Relaxed structures from a DFT study of Ir(MeCp)(cod) adsorbed on Ir(211) precovered with 7.7 O per nm²

They can include metastable forms and reference structures, such as a clean host or a free molecule. Learned potentials proposed many of the starting structures, and made any amorphous part.

A slab (C14H19Ir121O14), relaxed in rev-vdW-DF2 with the first 60 atoms held:
168
Lattice="13.643 0 0 -2.7286 13.3674 0 0 0 30" pbc="T T F"
Ir 6.822 0 6
Ir -0.273 1.337 6
Ir 6.276 2.674 6
Ir -0.819 4.01 6
Ir 5.73 5.347 6
Ir -1.364 6.684 6
Ir 5.184 8.02 6
Ir -1.91 9.357 6
Ir 4.639 10.694 6
Ir -2.456 12.031 6
Ir 2.183 0.446 6.788
Ir 8.732 1.782 6.788
Ir 1.637 3.119 6.788
Ir 8.186 4.456 6.788
Ir 1.091 5.792 6.788
Ir 7.64 7.129 6.788
Ir 0.546 8.466 6.788
Ir 7.094 9.803 6.788
Ir 0 11.139 6.788
Ir 6.549 12.476 6.788
Ir 11.187 0.891 7.575
Ir 4.093 2.228 7.575
Ir 10.642 3.565 7.575
Ir 3.547 4.901 7.575
Ir 10.096 6.238 7.575
Ir 3.002 7.575 7.575
Ir 9.55 8.912 7.575
Ir 2.456 10.248 7.575
Ir 9.004 11.585 7.575
Ir 1.91 12.922 7.575
Ir 0 0 8.363
Ir 6.549 1.337 8.363
Ir -0.546 2.674 8.363
Ir 6.003 4.01 8.363
Ir -1.091 5.347 8.363
Ir 5.457 6.684 8.363
Ir -1.637 8.02 8.363
Ir 4.912 9.357 8.363
Ir -2.183 10.694 8.363
Ir 4.366 12.031 8.363
Ir 9.004 0.446 9.151
Ir 1.91 1.782 9.151
Ir 8.459 3.119 9.151
Ir 1.364 4.456 9.151
Ir 7.913 5.792 9.151
Ir 0.819 7.129 9.151
Ir 7.367 8.466 9.151
Ir 0.273 9.803 9.151
Ir 6.822 11.139 9.151
Ir -0.273 12.476 9.151
Ir 4.366 0.891 9.938
Ir 10.914 2.228 9.938
Ir 3.82 3.565 9.938
Ir 10.369 4.901 9.938
Ir 3.274 6.238 9.938
Ir 9.823 7.575 9.938
Ir 2.729 8.912 9.938
Ir 9.277 10.248 9.938
Ir 2.183 11.585 9.938
Ir 8.732 12.922 9.938
Ir 13.357 1.331 10.716
Ir 6.249 2.66 10.691
Ir 12.796 4.006 10.74
Ir 5.701 5.358 10.708
Ir 12.255 6.669 10.735
Ir 5.168 8.021 10.736
Ir 11.709 9.365 10.722
Ir 4.617 10.683 10.725
Ir 11.175 12.028 10.716
Ir 4.09 13.364 10.695
Ir 7.094 9.799 11.427
Ir 2.17 0.433 11.479
Ir 8.706 1.774 11.515
Ir 1.618 3.127 11.479
Ir 8.156 4.443 11.466
Ir 1.058 5.804 11.498
Ir 7.637 7.124 11.473
Ir 0.515 8.454 11.509
Ir -0.009 11.119 11.466
Ir 6.529 12.484 11.508
Ir 11.194 0.895 12.284
Ir 4.084 2.229 12.287
Ir 10.654 3.558 12.316
Ir 3.552 4.905 12.273
Ir 10.071 6.244 12.283
Ir 3.018 7.581 12.282
Ir 9.53 8.905 12.286
Ir 2.456 10.245 12.287
Ir 9.015 11.601 12.294
Ir 1.894 12.927 12.287
Ir 5.967 3.975 13.028
Ir 6.544 1.331 13.057
Ir -0.525 2.656 13.142
Ir -1.04 5.337 13.106
Ir 11.953 8.001 13.075
Ir 4.335 12.061 13.053
Ir -0.007 0.035 13.156
Ir 5.385 6.648 13.169
Ir 4.829 9.373 13.188
Ir 11.436 10.725 13.154
Ir 6.853 11.087 13.747
Ir 1.905 1.788 13.781
Ir 8.418 3.135 13.762
Ir 1.391 4.398 13.809
Ir 7.856 5.753 13.848
Ir -0.251 12.499 13.786
Ir 0.753 7.158 13.901
Ir 7.328 8.453 13.895
Ir 0.207 9.769 13.871
Ir 8.946 0.428 13.954
Ir 4.416 0.878 14.648
Ir 10.89 2.206 14.579
Ir 9.248 10.236 14.57
Ir 8.695 12.871 14.571
Ir 3.917 3.542 14.653
Ir 3.28 6.195 14.668
Ir 9.888 7.632 14.697
Ir 2.706 8.969 14.677
Ir 2.293 11.66 14.668
Ir 10.244 4.85 14.78
O 6.497 6.869 14.864
O 5.955 9.657 14.884
O -1.095 11.012 14.892
O 12.117 5.141 14.975
O 1.284 5.733 15.312
O 8.338 4.416 15.354
O 0.717 8.543 15.395
O 4.638 2.295 15.945
O 4.086 4.95 15.94
O 3.561 7.697 15.854
O 9.875 9.169 15.985
O 2.928 10.418 15.976
O 2.247 13.027 16.044
C 6.2 13.042 16.036
C 8.69 1.079 16.065
Ir 12.849 1.175 16.066
O 10.114 6.344 16.086
H 7.707 1.533 16.21
H 5.416 12.29 16.167
H -1.156 13.166 16.192
H -0.162 3.862 16.342
C 9.959 1.767 16.449
H 2.153 3.213 16.432
C 7.62 12.765 16.451
H 7.29 10.66 16.882
C 1.095 0.412 16.961
C 10.895 0.709 16.956
H 9.849 2.688 17.032
C 0.116 3.01 16.972
H 3.027 1.274 17.333
C 1.575 2.872 17.301
C 7.778 11.539 17.328
H 10.634 12.176 17.322
H 8.825 11.282 17.528
C 1.984 1.435 17.642
C 10.894 13.2 17.609
C 12.748 2.49 17.811
H 11.789 3.012 17.762
H 11.075 0.72 18.037
H 1.836 3.579 18.113
H 7.281 11.725 18.299
H 1.963 1.265 18.73
C 13.227 0.255 19.006
C 13.027 1.786 19.137
H 9.581 13.091 19.299
H 0.268 2.249 19.599
H -2.368 13.276 19.711
H 12.191 1.985 19.823

A slab (C14H19Ir121O14), relaxed in rev-vdW-DF2 with the first 60 atoms held:
168
Lattice="13.643 0 0 -2.7286 13.3674 0 0 0 30" pbc="T T F"
Ir 6.822 0 6
Ir -0.273 1.337 6
Ir 6.276 2.674 6
Ir -0.819 4.01 6
Ir 5.73 5.347 6
Ir -1.364 6.684 6
Ir 5.184 8.02 6
Ir -1.91 9.357 6
Ir 4.639 10.694 6
Ir -2.456 12.031 6
Ir 2.183 0.446 6.788
Ir 8.732 1.782 6.788
Ir 1.637 3.119 6.788
Ir 8.186 4.456 6.788
Ir 1.091 5.792 6.788
Ir 7.64 7.129 6.788
Ir 0.546 8.466 6.788
Ir 7.094 9.803 6.788
Ir 0 11.139 6.788
Ir 6.549 12.476 6.788
Ir 11.187 0.891 7.575
Ir 4.093 2.228 7.575
Ir 10.642 3.565 7.575
Ir 3.547 4.901 7.575
Ir 10.096 6.238 7.575
Ir 3.002 7.575 7.575
Ir 9.55 8.912 7.575
Ir 2.456 10.248 7.575
Ir 9.004 11.585 7.575
Ir 1.91 12.922 7.575
Ir 0 0 8.363
Ir 6.549 1.337 8.363
Ir -0.546 2.674 8.363
Ir 6.003 4.01 8.363
Ir -1.091 5.347 8.363
Ir 5.457 6.684 8.363
Ir -1.637 8.02 8.363
Ir 4.912 9.357 8.363
Ir -2.183 10.694 8.363
Ir 4.366 12.031 8.363
Ir 9.004 0.446 9.151
Ir 1.91 1.782 9.151
Ir 8.459 3.119 9.151
Ir 1.364 4.456 9.151
Ir 7.913 5.792 9.151
Ir 0.819 7.129 9.151
Ir 7.367 8.466 9.151
Ir 0.273 9.803 9.151
Ir 6.822 11.139 9.151
Ir -0.273 12.476 9.151
Ir 4.366 0.891 9.938
Ir 10.914 2.228 9.938
Ir 3.82 3.565 9.938
Ir 10.369 4.901 9.938
Ir 3.274 6.238 9.938
Ir 9.823 7.575 9.938
Ir 2.729 8.912 9.938
Ir 9.277 10.248 9.938
Ir 2.183 11.585 9.938
Ir 8.732 12.922 9.938
Ir 13.348 1.327 10.711
Ir 6.258 2.669 10.698
Ir 12.798 4.002 10.699
Ir 5.703 5.353 10.722
Ir 12.254 6.681 10.702
Ir 5.161 8.005 10.716
Ir 11.711 9.353 10.702
Ir 4.607 10.698 10.712
Ir 11.158 12.035 10.715
Ir 4.07 13.355 10.718
Ir 2.169 0.446 11.449
Ir 7.641 7.128 11.434
Ir 6.534 12.476 11.439
Ir 8.7 1.778 11.514
Ir 1.609 3.122 11.506
Ir 8.155 4.45 11.508
Ir 1.059 5.785 11.469
Ir 0.527 8.448 11.495
Ir 7.065 9.799 11.498
Ir -0.037 11.134 11.485
Ir 11.185 0.897 12.298
Ir 4.082 2.232 12.293
Ir 10.629 3.557 12.296
Ir 3.558 4.909 12.289
Ir 10.086 6.228 12.289
Ir 3.008 7.57 12.287
Ir 9.544 8.912 12.297
Ir 2.465 10.249 12.298
Ir 9.003 11.585 12.305
Ir 1.908 12.915 12.299
Ir 6.53 1.353 13.07
Ir 13.086 2.705 13.078
Ir 5.999 3.989 13.071
Ir 12.523 5.343 13.066
Ir -1.632 8.017 13.096
Ir 4.895 9.355 13.075
Ir 11.454 10.665 13.082
Ir 5.412 6.673 13.217
Ir 4.338 12.028 13.178
Ir 10.885 13.352 13.163
Ir 9.003 0.439 13.797
Ir 1.893 1.825 13.819
Ir 1.317 4.421 13.842
Ir 7.908 5.804 13.787
Ir 0.747 7.132 13.838
Ir 7.348 8.488 13.808
Ir 0.263 9.785 13.768
Ir 6.818 11.108 13.817
Ir -0.281 12.442 13.804
Ir 8.444 3.123 13.882
Ir 10.953 2.201 14.648
Ir 10.403 4.951 14.647
Ir 4.425 0.894 14.652
Ir 3.845 3.528 14.654
Ir 3.265 6.247 14.665
Ir 9.911 7.577 14.663
Ir 2.73 8.93 14.664
Ir 9.284 10.233 14.667
Ir 2.112 11.576 14.67
Ir 8.723 12.936 14.671
O 1.145 0.243 14.869
O 6.594 6.927 14.905
O 5.491 12.25 14.899
O 1.228 5.822 15.305
H 6.629 2.762 15.686
O 11.087 3.657 15.919
O 4.01 4.945 15.929
O 11.413 0.942 16.046
O 4.471 2.282 16.014
C 7.666 2.998 15.991
O 10.362 6.288 16.044
O 3.412 7.706 15.96
O 9.897 8.984 15.998
O 2.723 10.328 16.004
O 9.301 11.639 15.99
O 2.154 12.97 16.019
H 8.344 0.909 16.64
H 7.356 5.197 16.554
C 7.814 4.238 16.798
C 8.32 1.978 16.855
C 8.755 4.019 17.829
C 9.091 2.62 17.866
H 3.384 3.222 18.019
H 5.604 0.501 18.099
Ir 6.846 2.861 18.246
H 5.059 4.886 18.241
H 11.092 2.108 18.32
H 9.164 4.78 18.491
H 3.454 1.05 18.811
C 10.092 1.988 18.767
H 9.914 0.91 18.876
C 5.58 1.253 18.898
C 5.15 4.007 18.891
C 3.894 3.167 18.99
C 4.186 1.688 19.328
H 7.52 0.576 19.541
C 6.729 1.309 19.737
H 3.205 3.61 19.733
H 10.097 2.462 19.758
C 6.147 4.045 19.909
H 6.77 4.944 19.961
H 4.057 1.496 20.405
C 6.755 1.902 21.127
C 6.027 3.258 21.206
H 7.81 2.034 21.416
H 4.964 3.112 21.445
H 6.324 1.186 21.852
H 6.451 3.851 22.03

A slab (C14H19Ir121O14), relaxed in rev-vdW-DF2 with the first 60 atoms held:
168
Lattice="13.643 0 0 -2.7286 13.3674 0 0 0 30" pbc="T T F"
Ir 6.822 0 6
Ir -0.273 1.337 6
Ir 6.276 2.674 6
Ir -0.819 4.01 6
Ir 5.73 5.347 6
Ir -1.364 6.684 6
Ir 5.184 8.02 6
Ir -1.91 9.357 6
Ir 4.639 10.694 6
Ir -2.456 12.031 6
Ir 2.183 0.446 6.788
Ir 8.732 1.782 6.788
Ir 1.637 3.119 6.788
Ir 8.186 4.456 6.788
Ir 1.091 5.792 6.788
Ir 7.64 7.129 6.788
Ir 0.546 8.466 6.788
Ir 7.094 9.803 6.788
Ir 0 11.139 6.788
Ir 6.549 12.476 6.788
Ir 11.187 0.891 7.575
Ir 4.093 2.228 7.575
Ir 10.642 3.565 7.575
Ir 3.547 4.901 7.575
Ir 10.096 6.238 7.575
Ir 3.002 7.575 7.575
Ir 9.55 8.912 7.575
Ir 2.456 10.248 7.575
Ir 9.004 11.585 7.575
Ir 1.91 12.922 7.575
Ir 0 0 8.363
Ir 6.549 1.337 8.363
Ir -0.546 2.674 8.363
Ir 6.003 4.01 8.363
Ir -1.091 5.347 8.363
Ir 5.457 6.684 8.363
Ir -1.637 8.02 8.363
Ir 4.912 9.357 8.363
Ir -2.183 10.694 8.363
Ir 4.366 12.031 8.363
Ir 9.004 0.446 9.151
Ir 1.91 1.782 9.151
Ir 8.459 3.119 9.151
Ir 1.364 4.456 9.151
Ir 7.913 5.792 9.151
Ir 0.819 7.129 9.151
Ir 7.367 8.466 9.151
Ir 0.273 9.803 9.151
Ir 6.822 11.139 9.151
Ir -0.273 12.476 9.151
Ir 4.366 0.891 9.938
Ir 10.914 2.228 9.938
Ir 3.82 3.565 9.938
Ir 10.369 4.901 9.938
Ir 3.274 6.238 9.938
Ir 9.823 7.575 9.938
Ir 2.729 8.912 9.938
Ir 9.277 10.248 9.938
Ir 2.183 11.585 9.938
Ir 8.732 12.922 9.938
Ir 13.347 1.323 10.733
Ir 6.257 2.674 10.701
Ir 12.812 4.005 10.704
Ir 5.71 5.345 10.722
Ir 12.253 6.678 10.695
Ir 5.166 8.016 10.735
Ir 11.704 9.367 10.721
Ir 4.619 10.679 10.715
Ir 11.175 12.022 10.705
Ir 4.091 13.365 10.683
Ir 8.175 4.439 11.441
Ir 7.096 9.808 11.43
Ir 2.16 0.444 11.494
Ir 8.717 1.763 11.512
Ir 1.608 3.124 11.496
Ir 1.059 5.795 11.5
Ir 7.64 7.129 11.455
Ir 0.518 8.447 11.51
Ir -0.01 11.118 11.457
Ir 6.533 12.474 11.504
Ir 11.182 0.905 12.318
Ir 4.085 2.239 12.289
Ir 10.661 3.548 12.324
Ir 3.557 4.895 12.284
Ir 10.058 6.23 12.297
Ir 3.009 7.578 12.275
Ir 9.526 8.903 12.289
Ir 2.451 10.237 12.281
Ir 9.018 11.605 12.307
Ir 1.892 12.934 12.28
Ir 6.543 1.31 13.036
Ir 12.525 5.333 13.047
Ir 4.318 12.049 13.027
Ir 5.964 3.983 13.139
Ir 11.967 7.997 13.053
Ir 11.432 10.728 13.144
Ir 13.625 0.024 13.182
Ir -0.534 2.664 13.157
Ir 5.361 6.665 13.172
Ir 4.827 9.374 13.167
Ir 6.859 11.096 13.747
Ir 1.888 1.8 13.813
Ir 8.474 3.138 13.755
Ir 1.326 4.438 13.815
Ir -0.244 12.465 13.767
Ir 8.92 0.428 13.93
Ir 7.934 5.787 13.889
Ir 0.701 7.107 13.914
Ir 7.351 8.456 13.885
Ir 0.213 9.772 13.859
Ir 4.42 0.876 14.632
Ir 10.429 5.046 14.65
Ir 9.251 10.266 14.59
Ir 10.892 2.157 14.688
Ir 3.81 3.53 14.65
Ir 3.246 6.212 14.672
Ir 9.935 7.608 14.678
Ir 2.703 8.947 14.673
Ir 2.276 11.648 14.654
Ir 8.657 12.89 14.695
O 6.517 6.88 14.835
O 7.123 4.148 14.863
O 5.947 9.637 14.852
O -1.11 10.979 14.887
O 1.235 5.733 15.35
O 0.714 8.53 15.373
Ir -0.128 1.25 15.553
O 11.166 3.747 15.827
O 4.607 2.297 15.924
O 4.007 4.933 15.941
O 3.551 7.698 15.874
C 5.804 12.915 15.946
H 2.291 0.026 16.034
C 8.54 0.978 16.017
O 9.914 9.154 15.953
O 2.937 10.415 15.957
H 4.903 12.301 15.981
O 2.285 13.027 16.022
H 7.641 1.583 16.143
O 10.477 6.374 16.065
C 7.107 12.408 16.449
C 9.889 1.432 16.451
H -0.024 3.833 16.485
H -2.352 12.077 16.499
C 10.645 0.183 16.708
C 1.578 0.478 16.73
H 6.73 10.282 16.747
H 2.344 3.451 16.9
C 0.283 2.903 16.976
C -2.288 13.044 17.007
H 9.935 2.247 17.182
C 7.218 11.134 17.234
H 11.449 0.148 17.424
H 11.897 2.515 17.375
C 12.892 2.101 17.512
C 1.671 2.875 17.548
H 8.262 10.876 17.454
H 3.291 1.444 17.567
C 2.203 1.443 17.718
H 6.695 11.296 18.195
H 9.857 12.439 18.43
C 10.718 13.121 18.374
H 1.666 3.416 18.515
H 2.031 1.072 18.741
C 13.049 1.202 18.734
H -2.2 12.721 19.106
H 12.098 1.2 19.289
H 0.146 1.646 19.416

A slab (C14H19Ir121O14), relaxed in rev-vdW-DF2 with the first 60 atoms held:
168
Lattice="13.643 0 0 -2.7286 13.3674 0 0 0 30" pbc="T T F"
Ir 6.822 0 6
Ir -0.273 1.337 6
Ir 6.276 2.674 6
Ir -0.819 4.01 6
Ir 5.73 5.347 6
Ir -1.364 6.684 6
Ir 5.184 8.02 6
Ir -1.91 9.357 6
Ir 4.639 10.694 6
Ir -2.456 12.031 6
Ir 2.183 0.446 6.788
Ir 8.732 1.782 6.788
Ir 1.637 3.119 6.788
Ir 8.186 4.456 6.788
Ir 1.091 5.792 6.788
Ir 7.64 7.129 6.788
Ir 0.546 8.466 6.788
Ir 7.094 9.803 6.788
Ir 0 11.139 6.788
Ir 6.549 12.476 6.788
Ir 11.187 0.891 7.575
Ir 4.093 2.228 7.575
Ir 10.642 3.565 7.575
Ir 3.547 4.901 7.575
Ir 10.096 6.238 7.575
Ir 3.002 7.575 7.575
Ir 9.55 8.912 7.575
Ir 2.456 10.248 7.575
Ir 9.004 11.585 7.575
Ir 1.91 12.922 7.575
Ir 0 0 8.363
Ir 6.549 1.337 8.363
Ir -0.546 2.674 8.363
Ir 6.003 4.01 8.363
Ir -1.091 5.347 8.363
Ir 5.457 6.684 8.363
Ir -1.637 8.02 8.363
Ir 4.912 9.357 8.363
Ir -2.183 10.694 8.363
Ir 4.366 12.031 8.363
Ir 9.004 0.446 9.151
Ir 1.91 1.782 9.151
Ir 8.459 3.119 9.151
Ir 1.364 4.456 9.151
Ir 7.913 5.792 9.151
Ir 0.819 7.129 9.151
Ir 7.367 8.466 9.151
Ir 0.273 9.803 9.151
Ir 6.822 11.139 9.151
Ir -0.273 12.476 9.151
Ir 4.366 0.891 9.938
Ir 10.914 2.228 9.938
Ir 3.82 3.565 9.938
Ir 10.369 4.901 9.938
Ir 3.274 6.238 9.938
Ir 9.823 7.575 9.938
Ir 2.729 8.912 9.938
Ir 9.277 10.248 9.938
Ir 2.183 11.585 9.938
Ir 8.732 12.922 9.938
Ir 13.347 1.325 10.707
Ir 6.259 2.671 10.698
Ir 12.798 4.012 10.709
Ir 5.703 5.35 10.716
Ir 12.256 6.672 10.713
Ir 5.161 8.007 10.711
Ir 11.711 9.354 10.697
Ir 4.608 10.697 10.712
Ir 11.158 12.034 10.714
Ir 4.07 13.356 10.718
Ir 2.171 0.443 11.448
Ir 1.075 5.788 11.441
Ir 7.631 7.124 11.443
Ir 6.534 12.476 11.438
Ir 8.704 1.782 11.517
Ir 1.61 3.116 11.498
Ir 8.153 4.447 11.507
Ir 0.523 8.455 11.49
Ir 7.067 9.8 11.499
Ir -0.035 11.14 11.482
Ir 11.18 0.894 12.295
Ir 4.088 2.23 12.293
Ir 10.64 3.567 12.308
Ir 3.548 4.903 12.303
Ir 10.097 6.226 12.292
Ir 2.994 7.573 12.3
Ir 9.543 8.915 12.292
Ir 2.468 10.253 12.301
Ir 9.006 11.586 12.306
Ir 1.906 12.912 12.298
Ir 6.529 1.353 13.069
Ir 13.084 2.671 13.066
Ir 5.997 3.989 13.069
Ir 11.992 8.045 13.084
Ir 4.898 9.355 13.071
Ir 11.462 10.665 13.085
Ir 12.525 5.345 13.159
Ir 5.427 6.677 13.178
Ir 4.34 12.025 13.174
Ir 10.888 13.356 13.167
Ir 8.999 0.436 13.797
Ir 1.899 1.821 13.821
Ir 1.362 4.419 13.821
Ir 7.91 5.798 13.79
Ir 0.793 7.146 13.807
Ir 7.355 8.495 13.814
Ir 0.262 9.8 13.77
Ir 6.818 11.107 13.819
Ir -0.286 12.44 13.81
Ir 8.438 3.114 13.888
Ir 10.942 2.183 14.644
Ir 4.434 0.875 14.652
Ir 3.817 3.571 14.655
Ir 10.327 4.945 14.651
Ir 3.265 6.255 14.672
Ir 9.898 7.579 14.665
Ir 2.718 8.874 14.66
Ir 9.287 10.239 14.666
Ir 2.114 11.599 14.666
Ir 8.726 12.93 14.672
O 1.148 0.247 14.874
O 0.037 5.566 14.876
O 6.59 6.929 14.891
O 5.489 12.248 14.898
H 6.616 2.786 15.689
O 11.055 3.653 15.903
O 2.778 10.314 15.946
O 11.425 0.939 16.046
O 4.498 2.314 15.967
C 7.661 2.981 15.997
O 3.861 4.958 15.997
O 3.233 7.628 16.042
O 9.92 8.991 15.992
O 9.302 11.637 15.995
O 2.14 12.968 16.045
O 10.302 6.285 16.053
H 8.261 0.86 16.617
H 7.435 5.183 16.591
C 8.277 1.926 16.846
C 7.85 4.202 16.825
C 9.068 2.524 17.868
C 8.781 3.933 17.853
H 3.386 3.292 17.995
H 5.526 0.514 18.095
Ir 6.83 2.842 18.247
H 5.098 4.914 18.233
H 11.048 1.945 18.33
H 9.215 4.67 18.527
H 9.831 0.768 18.846
H 3.387 1.121 18.796
C 10.041 1.843 18.764
C 5.517 1.267 18.892
C 5.162 4.032 18.883
C 3.884 3.225 18.971
C 4.133 1.74 19.315
H 7.434 0.541 19.546
C 6.662 1.294 19.737
H 3.199 3.689 19.705
H 10.048 2.294 19.767
C 6.153 4.044 19.907
H 6.799 4.927 19.963
H 3.993 1.555 20.392
C 6.696 1.886 21.128
C 6.005 3.262 21.204
H 7.752 1.99 21.423
H 4.937 3.144 21.437
H 6.242 1.182 21.851
H 6.441 3.842 22.03

A slab (C14H19Ir121O14), relaxed in rev-vdW-DF2 with the first 60 atoms held:
168
Lattice="13.643 0 0 -2.7286 13.3674 0 0 0 30" pbc="T T F"
Ir 6.822 0 6
Ir -0.273 1.337 6
Ir 6.276 2.674 6
Ir -0.819 4.01 6
Ir 5.73 5.347 6
Ir -1.364 6.684 6
Ir 5.184 8.02 6
Ir -1.91 9.357 6
Ir 4.639 10.694 6
Ir -2.456 12.031 6
Ir 2.183 0.446 6.788
Ir 8.732 1.782 6.788
Ir 1.637 3.119 6.788
Ir 8.186 4.456 6.788
Ir 1.091 5.792 6.788
Ir 7.64 7.129 6.788
Ir 0.546 8.466 6.788
Ir 7.094 9.803 6.788
Ir 0 11.139 6.788
Ir 6.549 12.476 6.788
Ir 11.187 0.891 7.575
Ir 4.093 2.228 7.575
Ir 10.642 3.565 7.575
Ir 3.547 4.901 7.575
Ir 10.096 6.238 7.575
Ir 3.002 7.575 7.575
Ir 9.55 8.912 7.575
Ir 2.456 10.248 7.575
Ir 9.004 11.585 7.575
Ir 1.91 12.922 7.575
Ir 0 0 8.363
Ir 6.549 1.337 8.363
Ir -0.546 2.674 8.363
Ir 6.003 4.01 8.363
Ir -1.091 5.347 8.363
Ir 5.457 6.684 8.363
Ir -1.637 8.02 8.363
Ir 4.912 9.357 8.363
Ir -2.183 10.694 8.363
Ir 4.366 12.031 8.363
Ir 9.004 0.446 9.151
Ir 1.91 1.782 9.151
Ir 8.459 3.119 9.151
Ir 1.364 4.456 9.151
Ir 7.913 5.792 9.151
Ir 0.819 7.129 9.151
Ir 7.367 8.466 9.151
Ir 0.273 9.803 9.151
Ir 6.822 11.139 9.151
Ir -0.273 12.476 9.151
Ir 4.366 0.891 9.938
Ir 10.914 2.228 9.938
Ir 3.82 3.565 9.938
Ir 10.369 4.901 9.938
Ir 3.274 6.238 9.938
Ir 9.823 7.575 9.938
Ir 2.729 8.912 9.938
Ir 9.277 10.248 9.938
Ir 2.183 11.585 9.938
Ir 8.732 12.922 9.938
Ir 13.347 1.325 10.707
Ir 6.259 2.671 10.698
Ir 12.798 4.012 10.709
Ir 5.703 5.349 10.716
Ir 12.256 6.672 10.713
Ir 5.161 8.007 10.711
Ir 11.711 9.354 10.697
Ir 4.608 10.697 10.712
Ir 11.158 12.034 10.714
Ir 4.069 13.356 10.717
Ir 2.171 0.443 11.448
Ir 1.075 5.788 11.441
Ir 7.631 7.124 11.444
Ir 6.534 12.476 11.438
Ir 8.704 1.782 11.516
Ir 1.61 3.115 11.498
Ir 8.153 4.447 11.507
Ir 0.523 8.455 11.489
Ir 7.067 9.801 11.499
Ir -0.035 11.14 11.482
Ir 11.18 0.894 12.295
Ir 4.089 2.23 12.294
Ir 10.64 3.567 12.308
Ir 3.548 4.903 12.303
Ir 10.097 6.226 12.292
Ir 2.994 7.573 12.3
Ir 9.543 8.915 12.291
Ir 2.468 10.252 12.301
Ir 9.007 11.587 12.306
Ir 1.906 12.912 12.298
Ir 6.529 1.353 13.067
Ir 13.084 2.672 13.066
Ir 5.998 3.989 13.07
Ir 11.993 8.046 13.084
Ir 4.898 9.355 13.071
Ir 11.461 10.665 13.085
Ir 12.525 5.345 13.158
Ir 5.426 6.677 13.177
Ir 4.34 12.024 13.175
Ir 10.889 13.356 13.168
Ir 8.998 0.436 13.797
Ir 1.9 1.821 13.821
Ir 1.362 4.418 13.822
Ir 7.911 5.799 13.789
Ir 0.793 7.146 13.807
Ir 7.355 8.497 13.814
Ir 0.262 9.8 13.77
Ir 6.818 11.107 13.818
Ir -0.287 12.44 13.809
Ir 8.439 3.114 13.886
Ir 4.433 0.868 14.65
Ir 10.945 2.18 14.643
Ir 10.325 4.949 14.649
Ir 3.818 3.577 14.655
Ir 3.266 6.25 14.674
Ir 9.897 7.58 14.665
Ir 2.719 8.873 14.661
Ir 9.287 10.238 14.666
Ir 2.113 11.598 14.667
Ir 8.725 12.933 14.673
O 1.148 0.247 14.875
O 0.037 5.566 14.876
O 6.588 6.931 14.889
O 5.489 12.25 14.899
H 6.643 2.672 15.693
O 11.062 3.656 15.895
O 2.777 10.313 15.947
O 4.512 2.314 15.955
C 7.666 2.965 15.995
O 3.856 4.955 16.006
O 3.237 7.627 16.04
O 9.919 8.991 15.993
O 9.303 11.637 15.994
O 2.125 12.964 16.05
O 11.415 0.939 16.052
O 10.3 6.286 16.054
H 7.238 5.15 16.539
H 8.459 0.923 16.664
C 7.746 4.219 16.792
C 8.374 1.991 16.869
C 8.697 4.061 17.824
C 9.111 2.683 17.872
H 3.383 2.97 18.03
H 5.744 0.378 18.101
H 11.137 2.278 18.314
Ir 6.857 2.799 18.253
H 4.962 4.725 18.257
H 9.063 4.85 18.479
H 3.572 0.804 18.822
C 10.149 2.116 18.774
H 10.026 1.032 18.901
C 5.683 1.125 18.902
C 5.102 3.85 18.903
C 3.895 2.942 19.001
C 4.268 1.481 19.337
H 7.658 0.552 19.539
C 6.829 1.24 19.739
H 3.182 3.345 19.744
H 10.14 2.606 19.758
C 6.098 3.94 19.918
H 6.67 4.872 19.971
H 4.153 1.282 20.415
C 6.828 1.831 21.13
C 6.027 3.145 21.215
H 7.875 2.021 21.414
H 4.974 2.94 21.457
H 6.44 1.092 21.856
H 6.42 3.759 22.038
